Relaxed structures from a DFT study of a vacancy of Ga in GaAs (F-43m)

They can include metastable forms and reference structures, such as a clean host or a free molecule. Learned potentials proposed many of the starting structures, and made any amorphous part.

A periodic cell (As108Ga107, charge -1, net moment 2 μB), relaxed in HSE06:
215
Lattice="0 0 -17.0037 17.0042 0 0 0 -17.0043 0" pbc="T T T"
Ga 2.771 -14.224 -16.996
Ga 0.005 -5.652 -16.999
Ga 5.664 -5.661 -17.001
Ga 14.229 -2.768 -16.995
Ga 5.655 -0.002 -16.999
As 1.33 -15.718 -15.675
As 15.726 -1.325 -15.678
As 7.084 -15.588 -15.589
As 12.784 -15.574 -15.611
As 4.225 -12.778 -15.593
As 9.926 -12.756 -15.589
As 15.577 -12.78 -15.611
As 1.414 -9.922 -15.59
As 7.081 -9.926 -15.589
As 12.758 -9.923 -15.589
As 4.252 -7.085 -15.585
As 9.929 -7.078 -15.589
As 15.591 -7.081 -15.589
As 1.425 -4.244 -15.58
As 7.088 -4.249 -15.585
As 12.782 -4.221 -15.594
As 4.247 -1.422 -15.58
As 9.925 -1.411 -15.59
Ga 2.803 -16.986 -14.201
Ga 0.008 -14.224 -14.234
Ga 5.66 -14.174 -14.174
Ga 11.357 -14.181 -14.187
Ga 14.183 -11.353 -14.187
Ga 2.829 -11.345 -14.175
Ga 8.506 -11.341 -14.175
Ga 0.002 -8.502 -14.172
Ga 5.668 -8.504 -14.172
Ga 11.343 -8.503 -14.175
Ga 2.833 -5.664 -14.171
Ga 8.507 -5.665 -14.172
Ga 14.177 -5.657 -14.174
Ga 5.667 -2.83 -14.171
Ga 11.349 -2.826 -14.176
Ga 16.987 -2.8 -14.202
Ga 8.505 0.001 -14.172
Ga 14.229 -0.006 -14.236
As 4.244 -15.591 -12.76
As 9.927 -15.585 -12.76
As 15.591 -15.588 -12.763
As 1.411 -12.778 -12.78
As 7.083 -12.755 -12.757
As 12.758 -12.755 -12.759
As 4.249 -9.923 -12.755
As 9.921 -9.918 -12.756
As 15.588 -9.924 -12.76
As 1.419 -7.085 -12.753
As 7.087 -7.084 -12.754
As 12.758 -7.08 -12.757
As 4.253 -4.25 -12.751
As 9.926 -4.246 -12.756
As 15.594 -4.242 -12.76
As 1.424 -1.422 -12.757
As 7.088 -1.416 -12.753
As 12.782 -1.407 -12.781
Ga 11.355 -17 -11.352
Ga -0.001 -11.351 -11.351
Ga 2.83 -14.174 -11.345
Ga 8.505 -14.172 -11.341
Ga 14.177 -14.174 -11.345
Ga 5.667 -11.339 -11.337
Ga 11.341 -11.338 -11.342
Ga 2.832 -8.504 -11.336
Ga 8.504 -8.501 -11.338
Ga 14.175 -8.502 -11.341
Ga 0.003 -5.661 -11.34
Ga 5.669 -5.666 -11.336
Ga 11.342 -5.664 -11.337
Ga 2.833 -2.83 -11.337
Ga 8.507 -2.829 -11.336
Ga 14.177 -2.827 -11.345
Ga 0.005 -0.002 -11.349
Ga 5.664 0 -11.34
As 1.415 -15.588 -9.92
As 7.084 -15.587 -9.921
As 12.758 -15.586 -9.92
As 4.247 -12.755 -9.921
As 9.919 -12.752 -9.922
As 15.589 -12.755 -9.92
As 1.415 -9.926 -9.923
As 7.084 -9.918 -9.92
As 12.755 -9.916 -9.922
As 4.25 -7.084 -9.917
As 9.921 -7.081 -9.92
As 15.589 -7.081 -9.921
As 1.419 -4.248 -9.916
As 7.087 -4.247 -9.917
As 12.758 -4.244 -9.921
As 4.251 -1.416 -9.916
As 9.929 -1.412 -9.923
As 15.591 -1.412 -9.92
Ga 8.504 -16.999 -8.5
Ga 14.177 -17 -8.497
Ga -0.001 -14.174 -8.497
Ga 5.663 -14.172 -8.5
Ga 11.337 -14.169 -8.504
Ga 2.829 -11.341 -8.498
Ga 8.502 -11.336 -8.503
Ga 14.172 -11.335 -8.504
Ga 5.666 -8.501 -8.5
Ga 11.339 -8.499 -8.502
Ga 17.002 -8.501 -8.5
Ga 2.832 -5.665 -8.497
Ga 8.504 -5.663 -8.5
Ga 14.175 -5.66 -8.5
Ga 0.002 -2.829 -8.499
Ga 5.668 -2.829 -8.497
Ga 11.344 -2.826 -8.498
Ga 2.832 0.001 -8.499
As 4.244 -15.585 -7.077
As 9.922 -15.586 -7.082
As 15.588 -15.586 -7.075
As 1.415 -12.756 -7.078
As 7.082 -12.752 -7.085
As 12.753 -12.75 -7.089
As 4.248 -9.918 -7.083
As 9.918 -9.915 -7.086
As 15.589 -9.919 -7.082
As 1.415 -7.078 -7.076
As 7.084 -7.081 -7.084
As 12.755 -7.079 -7.085
As 4.249 -4.246 -7.078
As 9.921 -4.245 -7.083
As 15.588 -4.241 -7.077
As 1.414 -1.411 -7.079
As 7.081 -1.412 -7.075
As 12.759 -1.412 -7.078
Ga 11.349 -16.994 -5.656
Ga 8.501 -14.169 -5.667
Ga 14.166 -14.163 -5.659
Ga 5.662 -11.338 -5.663
Ga 11.337 -11.334 -5.668
Ga 16.997 -11.345 -5.656
Ga 2.829 -8.503 -5.661
Ga 8.502 -8.499 -5.666
Ga 14.172 -8.498 -5.667
Ga 5.667 -5.664 -5.663
Ga 11.341 -5.659 -5.663
Ga 2.829 -2.826 -5.656
Ga 8.506 -2.826 -5.661
Ga 5.652 -17.001 -5.649
Ga 2.817 -14.181 -5.647
Ga -0.001 -5.65 -5.65
Ga 14.184 -2.814 -5.647
Ga 0.002 0.001 -5.644
As 9.916 -12.75 -4.252
As 12.752 -9.913 -4.252
As 1.393 -15.574 -4.22
As 7.084 -15.586 -4.246
As 12.765 -15.585 -4.24
As 4.245 -12.755 -4.247
As 15.588 -12.76 -4.241
As 1.415 -9.923 -4.246
As 7.082 -9.916 -4.25
As 4.247 -7.08 -4.247
As 9.919 -7.079 -4.25
As 15.589 -7.081 -4.246
As 1.41 -4.221 -4.223
As 7.083 -4.244 -4.247
As 12.758 -4.242 -4.247
As 4.223 -1.407 -4.222
As 9.926 -1.412 -4.246
As 15.578 -1.39 -4.22
Ga 8.507 -17 -2.827
Ga 14.245 -16.896 -2.759
Ga 5.66 -14.174 -2.828
Ga 11.345 -14.163 -2.838
Ga 16.899 -14.241 -2.76
Ga 2.817 -11.354 -2.821
Ga 8.501 -11.335 -2.833
Ga 14.166 -11.342 -2.838
Ga -0.001 -8.504 -2.827
Ga 5.663 -8.502 -2.829
Ga 11.337 -8.498 -2.833
Ga 2.83 -5.657 -2.827
Ga 8.505 -5.66 -2.829
Ga 14.177 -5.657 -2.828
Ga 0.01 -2.767 -2.775
Ga 5.659 -2.827 -2.827
Ga 11.357 -2.814 -2.821
Ga 2.768 -0.007 -2.774
As 4.241 -15.588 -1.414
As 9.929 -15.586 -1.416
As 1.393 -12.78 -1.428
As 7.084 -12.755 -1.416
As 12.763 -12.76 -1.416
As 4.244 -9.924 -1.417
As 9.922 -9.919 -1.416
As 15.588 -9.926 -1.416
As 1.416 -7.081 -1.414
As 7.084 -7.081 -1.415
As 12.758 -7.081 -1.416
As 4.245 -4.242 -1.41
As 9.927 -4.241 -1.417
As 15.591 -4.239 -1.414
As 7.084 -1.413 -1.414
As 12.784 -1.39 -1.427
As 1.325 -1.324 -1.277
As 15.771 -15.766 -1.233
Ga 14.244 -14.24 -0.106
Ga 8.507 -14.174 -0.001
Ga 0.002 -11.357 0.001
Ga 5.653 -11.351 -0.001
Ga 11.348 -11.345 -0.007
Ga 2.832 -8.502 0.002
Ga 8.504 -8.501 -0.003
Ga 14.177 -8.504 -0.001
Ga 11.354 -5.65 -0.001
Ga 2.802 -2.8 -0.018
Ga 8.505 -2.829 0.002
Ga 11.36 0.001 0.001

A periodic cell (As108Ga107, charge -2, net moment 1 μB), relaxed in HSE06:
215
Lattice="0 0 -17.0037 17.0042 0 0 0 -17.0043 0" pbc="T T T"
Ga -0.001 -11.368 -17.001
Ga 5.649 -11.356 -16.997
Ga 5.634 -0.003 -17.001
Ga 2.735 -14.265 -16.921
As 1.223 -15.766 -15.721
As 7.075 -15.588 -15.591
As 12.773 -15.562 -15.613
As 4.224 -12.778 -15.595
As 9.92 -12.753 -15.59
As 15.592 -12.787 -15.591
As 1.416 -9.927 -15.59
As 7.081 -9.923 -15.591
As 12.759 -9.924 -15.589
As 4.251 -7.083 -15.59
As 9.925 -7.078 -15.592
As 15.592 -7.084 -15.593
As 1.438 -4.233 -15.61
As 7.079 -4.243 -15.59
As 12.777 -4.228 -15.602
As 4.21 -1.41 -15.594
As 9.921 -1.41 -15.594
As 15.627 -1.383 -15.623
Ga 8.498 -17 -14.177
Ga 14.21 -16.969 -14.207
Ga 2.771 -16.909 -14.244
Ga 0.094 -14.221 -14.237
Ga 5.657 -14.168 -14.17
Ga 11.35 -14.175 -14.185
Ga 14.192 -11.358 -14.191
Ga 2.838 -11.345 -14.169
Ga 8.504 -11.337 -14.174
Ga 0.004 -8.505 -14.175
Ga 5.669 -8.499 -14.174
Ga 11.345 -8.501 -14.178
Ga 2.828 -5.655 -14.185
Ga 8.504 -5.657 -14.179
Ga 14.182 -5.656 -14.181
Ga 0.024 -2.803 -14.202
Ga 5.643 -2.81 -14.194
Ga 11.351 -2.821 -14.184
As 4.245 -15.59 -12.761
As 9.922 -15.583 -12.76
As 15.61 -15.56 -12.768
As 1.416 -12.753 -12.757
As 7.086 -12.751 -12.756
As 12.758 -12.753 -12.758
As 4.254 -9.916 -12.755
As 9.923 -9.915 -12.757
As 15.588 -9.923 -12.759
As 1.42 -7.082 -12.759
As 7.089 -7.079 -12.758
As 12.76 -7.077 -12.761
As 4.25 -4.244 -12.76
As 9.929 -4.241 -12.763
As 15.6 -4.234 -12.77
As 1.438 -1.394 -12.771
As 7.079 -1.414 -12.761
As 12.777 -1.402 -12.777
Ga 0 0 -11.357
Ga 5.661 -16.997 -11.345
Ga 11.348 -16.998 -11.348
Ga 2.838 -14.167 -11.346
Ga 8.503 -14.17 -11.338
Ga 14.183 -14.174 -11.346
Ga 0.006 -11.341 -11.342
Ga 5.668 -11.337 -11.336
Ga 11.343 -11.338 -11.342
Ga 2.834 -8.501 -11.339
Ga 8.504 -8.499 -11.341
Ga 14.177 -8.501 -11.344
Ga 0.004 -5.659 -11.345
Ga 5.666 -5.66 -11.344
Ga 11.342 -5.661 -11.343
Ga 2.828 -2.819 -11.35
Ga 8.504 -2.825 -11.347
Ga 14.182 -2.823 -11.349
As 1.417 -15.587 -9.926
As 7.083 -15.587 -9.919
As 12.758 -15.583 -9.921
As 4.251 -12.753 -9.915
As 9.921 -12.751 -9.921
As 15.59 -12.752 -9.919
As 1.419 -9.92 -9.918
As 7.087 -9.917 -9.92
As 12.757 -9.916 -9.923
As 4.253 -7.082 -9.922
As 9.923 -7.081 -9.924
As 15.591 -7.081 -9.923
As 1.42 -4.245 -9.923
As 7.089 -4.246 -9.926
As 12.76 -4.243 -9.928
As 4.251 -1.414 -9.921
As 9.925 -1.413 -9.926
As 15.592 -1.411 -9.921
Ga 8.502 -17 -8.501
Ga 14.176 -17 -8.498
Ga 0.001 -14.177 -8.499
Ga 5.662 -14.174 -8.495
Ga 11.338 -14.17 -8.501
Ga 2.83 -11.343 -8.495
Ga 8.501 -11.338 -8.501
Ga 14.174 -11.336 -8.502
Ga 0.002 -8.504 -8.501
Ga 5.666 -8.503 -8.502
Ga 11.34 -8.5 -8.504
Ga 2.834 -5.666 -8.503
Ga 8.504 -5.664 -8.505
Ga 14.177 -5.66 -8.504
Ga 0.004 -2.829 -8.499
Ga 5.669 -2.83 -8.505
Ga 11.345 -2.826 -8.504
Ga 2.828 0 -8.501
As 4.242 -15.588 -7.075
As 9.919 -15.587 -7.081
As 15.591 -15.589 -7.076
As 1.416 -12.762 -7.075
As 7.083 -12.755 -7.081
As 12.755 -12.752 -7.085
As 4.251 -9.922 -7.082
As 9.92 -9.918 -7.086
As 15.592 -9.924 -7.08
As 1.419 -7.087 -7.085
As 7.087 -7.084 -7.087
As 12.757 -7.081 -7.088
As 4.254 -4.249 -7.088
As 9.923 -4.247 -7.089
As 15.588 -4.245 -7.081
As 1.416 -1.414 -7.078
As 7.081 -1.413 -7.081
As 12.759 -1.416 -7.081
Ga 11.347 -16.997 -5.659
Ga 8.495 -14.175 -5.659
Ga 14.171 -14.168 -5.656
Ga 5.659 -11.346 -5.658
Ga 11.336 -11.339 -5.666
Ga 2.83 -8.509 -5.661
Ga 8.502 -8.504 -5.667
Ga 14.174 -8.502 -5.668
Ga 0.006 -5.662 -5.664
Ga 5.668 -5.668 -5.668
Ga 11.343 -5.662 -5.666
Ga 2.838 -2.835 -5.66
Ga 8.504 -2.83 -5.668
Ga 2.81 -14.195 -5.636
Ga 16.997 -11.355 -5.65
Ga 14.192 -2.813 -5.647
Ga -0.001 -0.003 -5.636
Ga 5.648 -0.007 -5.648
As 12.755 -9.919 -4.252
As 4.251 -7.089 -4.251
As 9.921 -7.083 -4.253
As 15.59 -7.086 -4.252
As 1.416 -4.248 -4.252
As 7.086 -4.249 -4.253
As 12.759 -4.246 -4.252
As 9.92 -1.414 -4.251
As 1.402 -15.599 -4.207
As 7.073 -15.589 -4.241
As 12.765 -15.593 -4.244
As 4.241 -12.763 -4.242
As 9.917 -12.756 -4.249
As 15.597 -12.777 -4.227
As 1.416 -9.93 -4.243
As 7.083 -9.923 -4.25
As 4.223 -1.409 -4.225
As 15.592 -1.414 -4.217
Ga 14.254 -16.908 -2.772
Ga 5.633 -14.196 -2.809
Ga 11.351 -14.169 -2.836
Ga 2.81 -11.369 -2.81
Ga 8.495 -11.345 -2.83
Ga 14.171 -11.348 -2.837
Ga 0.001 -8.505 -2.828
Ga 5.662 -8.51 -2.83
Ga 11.338 -8.504 -2.834
Ga 2.837 -5.659 -2.838
Ga 8.503 -5.666 -2.834
Ga 14.183 -5.658 -2.831
Ga 0.095 -2.767 -2.783
Ga 5.657 -2.834 -2.837
Ga 11.35 -2.82 -2.829
Ga 8.5 0 -2.827
Ga 16.917 -14.263 -2.741
Ga 2.734 -0.083 -2.739
As 4.201 -15.602 -1.402
As 9.926 -15.588 -1.417
As 1.402 -12.797 -1.405
As 7.073 -12.763 -1.416
As 12.764 -12.761 -1.412
As 4.242 -9.929 -1.417
As 9.919 -9.923 -1.417
As 15.591 -9.928 -1.416
As 1.417 -7.079 -1.418
As 7.083 -7.085 -1.418
As 12.758 -7.084 -1.421
As 4.245 -4.243 -1.415
As 9.922 -4.244 -1.421
As 15.611 -4.237 -1.444
As 7.075 -1.413 -1.416
As 12.773 -1.392 -1.442
As 15.745 -15.777 -1.227
As 1.222 -1.283 -1.236
Ga 14.254 -14.232 -0.097
Ga 2.772 -2.761 -0.096
Ga 8.5 -14.177 -0.001
Ga 11.347 -11.345 -0.007
Ga 2.828 -8.504 -0.001
Ga 8.502 -8.503 -0.005
Ga 14.176 -8.507 -0.005
Ga 5.661 -5.659 -0.008
Ga 11.348 -5.657 -0.007
Ga 0 -5.647 0
Ga 8.498 -2.828 -0.005
Ga 14.209 -2.798 -0.035
Ga 11.36 0 0
